Relaxed structures: Ibam SiSe2(100) on Pnma InSbS3(001)

2 cells of SiSe2(100) on 3 of InSbS3(001), with [010] along [100]; the film is strained by −1.9% and −3.4% in the plane and +3.1% along its normal. The learned potential PET-MAD placed the film on the substrate, for up to three pairs of terminations. DFT then relaxed up to 6 Å on each side of the interface, with the rest of the substrate held and the rest of the film rigid, and the same atoms of each slab alone.

The interface (18 In, 54 S, 18 Sb, 48 Se and 24 Si atoms), relaxed in r2SCAN+rVV10:
162
Lattice="0 9.3148 0 -11.4809 0 0 0 0 53.76" pbc="T T F"
S -8.61 7.647 7.431
S -4.783 7.647 7.431
S -0.956 7.647 7.431
Sb -10.518 9.114 8.362
Sb -6.692 9.114 8.362
Sb -2.865 9.114 8.362
S -10.522 4.524 8.556
S -6.695 4.524 8.556
S -2.868 4.524 8.556
In -8.607 5.961 9.443
In -4.78 5.961 9.443
In -0.953 5.961 9.443
S -8.612 1.451 9.998
S -4.785 1.451 9.998
S -0.958 1.451 9.998
S -10.52 7.773 10.42
S -6.693 7.773 10.42
S -2.866 7.773 10.42
In -10.519 3.293 10.778
In -6.692 3.293 10.778
In -2.865 3.293 10.778
S -8.605 4.712 11.716
S -4.778 4.712 11.716
S -0.951 4.712 11.716
Sb -8.61 0.223 12.183
Sb -4.783 0.223 12.183
Sb -0.956 0.223 12.183
S -10.524 1.771 12.922
S -6.697 1.771 12.922
S -2.87 1.771 12.922
S -10.524 6.428 14.08
S -6.697 6.428 14.08
S -2.87 6.428 14.08
Sb -8.611 4.899 14.862
Sb -4.784 4.899 14.862
Sb -0.957 4.899 14.862
S -8.611 0.031 15.276
S -4.784 0.031 15.276
S -0.957 0.031 15.276
In -10.524 7.915 16.232
In -6.697 7.915 16.232
In -2.87 7.915 16.232
S -10.524 3.176 16.61
S -6.697 3.176 16.61
S -2.87 3.176 16.61
S -8.611 6.138 17.058
S -4.784 6.138 17.058
S -0.957 6.138 17.058
In -8.611 1.4 17.435
In -4.784 1.4 17.435
In -0.957 1.4 17.435
S -10.524 9.284 18.392
S -6.697 9.284 18.392
S -2.87 9.284 18.392
Sb -10.524 4.416 18.806
Sb -6.697 4.416 18.806
Sb -2.87 4.416 18.806
S -8.611 2.887 19.588
S -4.784 2.887 19.588
S -0.957 2.887 19.588
S -8.611 7.544 20.746
S -4.784 7.544 20.746
S -0.957 7.544 20.746
Sb -10.523 9.085 21.476
Sb -6.697 9.086 21.501
Sb -2.871 9.085 21.477
S -6.696 4.622 21.915
S -10.535 4.61 21.975
S -2.856 4.611 21.974
In -8.611 6.027 22.88
In -4.78 6.027 22.88
In -0.955 6.044 22.913
S -8.626 1.542 23.24
S -4.767 1.542 23.239
S -0.955 1.606 23.256
S -10.52 7.869 23.681
S -6.697 7.855 23.688
S -2.872 7.869 23.68
In -6.696 3.313 24.139
In -10.537 3.357 24.244
In -2.854 3.356 24.242
S -8.576 4.769 25.075
S -4.815 4.768 25.075
S -0.955 4.82 25.153
Sb -8.607 0.235 25.317
Sb -4.785 0.235 25.317
Sb -0.955 0.221 25.294
S -6.696 1.734 26.205
S -10.523 1.677 26.273
S -2.869 1.676 26.27
Se -9.856 5.969 27.922
Se -3.541 5.972 27.92
Se -6.7 8.121 28.011
Se -0.957 8.585 28.556
Si -8.162 6.814 29.171
Si -5.234 6.815 29.17
Si -10.992 7.112 29.53
Si -2.405 7.113 29.529
Se -6.697 5.286 30.023
Se -4.091 8.019 30.749
Se -0.959 5.898 30.8
Se -9.306 8.017 30.751
Se -6.699 1.308 31.272
Se -0.958 1.301 31.301
Se -9.577 3.682 31.269
Se -3.819 3.683 31.27
Si -11.008 2.502 32.586
Si -8.131 2.503 32.576
Si -5.265 2.503 32.575
Si -2.388 2.502 32.587
Se -9.569 1.318 33.885
Se -3.829 1.318 33.885
Se -6.698 3.693 33.884
Se -0.957 3.693 33.884
Se -9.57 5.977 34.368
Se -3.83 5.977 34.368
Se -6.699 8.352 34.367
Se -0.959 8.352 34.367
Si -11.005 7.165 35.676
Si -8.133 7.163 35.674
Si -5.265 7.165 35.676
Si -2.393 7.163 35.674
Se -6.699 5.975 36.983
Se -0.959 5.975 36.983
Se -9.568 8.351 36.981
Se -3.827 8.351 36.981
Se -6.7 1.319 37.466
Se -0.96 1.319 37.466
Se -9.569 3.695 37.464
Se -3.829 3.695 37.464
Si -11.004 2.505 38.771
Si -8.135 2.508 38.773
Si -5.263 2.505 38.771
Si -2.395 2.508 38.773
Se -9.569 1.318 40.08
Se -3.829 1.318 40.08
Se -6.698 3.693 40.079
Se -0.957 3.693 40.079
Se -9.57 5.977 40.563
Se -3.83 5.977 40.563
Se -6.699 8.352 40.561
Se -0.959 8.352 40.561
Si -11.004 7.165 41.86
Si -8.133 7.164 41.859
Si -5.264 7.165 41.86
Si -2.393 7.164 41.859
Se -6.7 5.971 43.155
Se -0.959 5.971 43.155
Se -9.568 8.362 43.152
Se -3.827 8.362 43.152
Se -6.696 1.269 43.809
Se -0.955 1.269 43.809
Se -9.571 3.713 43.799
Se -3.83 3.713 43.799
Si -11.004 2.498 45.076
Si -8.133 2.497 45.074
Si -5.263 2.498 45.076
Si -2.393 2.497 45.074
Se -9.567 1.273 46.341
Se -3.826 1.273 46.341
Se -6.698 3.727 46.337
Se -0.958 3.727 46.337

The strained slab of Ibam SiSe2(100) alone (48 Se and 24 Si atoms), relaxed in r2SCAN+rVV10:
72
Lattice="0 9.3148 0 -11.4809 0 0 0 0 32" pbc="T T F"
Se -9.571 5.952 6.892
Se -3.826 5.952 6.893
Se -6.699 8.382 6.902
Se -0.958 8.386 6.907
Si -11.004 7.163 8.173
Si -8.134 7.161 8.171
Si -5.263 7.16 8.171
Si -2.393 7.163 8.174
Se -6.699 5.933 9.441
Se -0.958 5.938 9.446
Se -9.567 8.376 9.455
Se -3.83 8.376 9.456
Se -6.699 1.318 10.055
Se -0.96 1.318 10.056
Se -9.569 3.703 10.055
Se -3.829 3.704 10.053
Si -11.005 2.512 11.357
Si -8.134 2.511 11.357
Si -5.264 2.512 11.356
Si -2.395 2.512 11.357
Se -9.571 1.325 12.661
Se -3.83 1.325 12.661
Se -6.699 3.7 12.66
Se -0.959 3.7 12.66
Se -9.572 5.984 13.144
Se -3.831 5.984 13.144
Se -6.7 8.359 13.143
Se -0.96 8.359 13.143
Si -8.134 7.17 14.45
Si -2.394 7.17 14.45
Si -11.006 7.172 14.452
Si -5.266 7.172 14.452
Se -6.7 5.982 15.758
Se -0.96 5.982 15.758
Se -9.569 8.357 15.758
Se -3.829 8.357 15.758
Se -6.701 1.326 16.242
Se -0.961 1.326 16.242
Se -9.571 3.702 16.24
Se -3.83 3.702 16.24
Si -11.005 2.512 17.547
Si -8.136 2.515 17.549
Si -5.264 2.512 17.547
Si -2.396 2.515 17.549
Se -9.571 1.325 18.856
Se -3.83 1.325 18.856
Se -6.699 3.7 18.855
Se -0.959 3.7 18.855
Se -9.572 5.984 19.339
Se -3.831 5.984 19.339
Se -6.7 8.359 19.337
Se -0.96 8.359 19.337
Si -11.005 7.173 20.636
Si -8.134 7.171 20.635
Si -5.265 7.173 20.636
Si -2.394 7.171 20.635
Se -6.701 5.978 21.931
Se -0.961 5.978 21.931
Se -9.569 8.369 21.928
Se -3.829 8.369 21.928
Se -6.697 1.276 22.585
Se -0.957 1.276 22.585
Se -9.572 3.72 22.575
Se -3.832 3.72 22.575
Si -8.135 2.504 23.849
Si -2.394 2.504 23.849
Si -11.005 2.505 23.852
Si -5.265 2.505 23.852
Se -9.568 1.28 25.117
Se -3.827 1.28 25.117
Se -6.699 3.734 25.113
Se -0.959 3.734 25.113
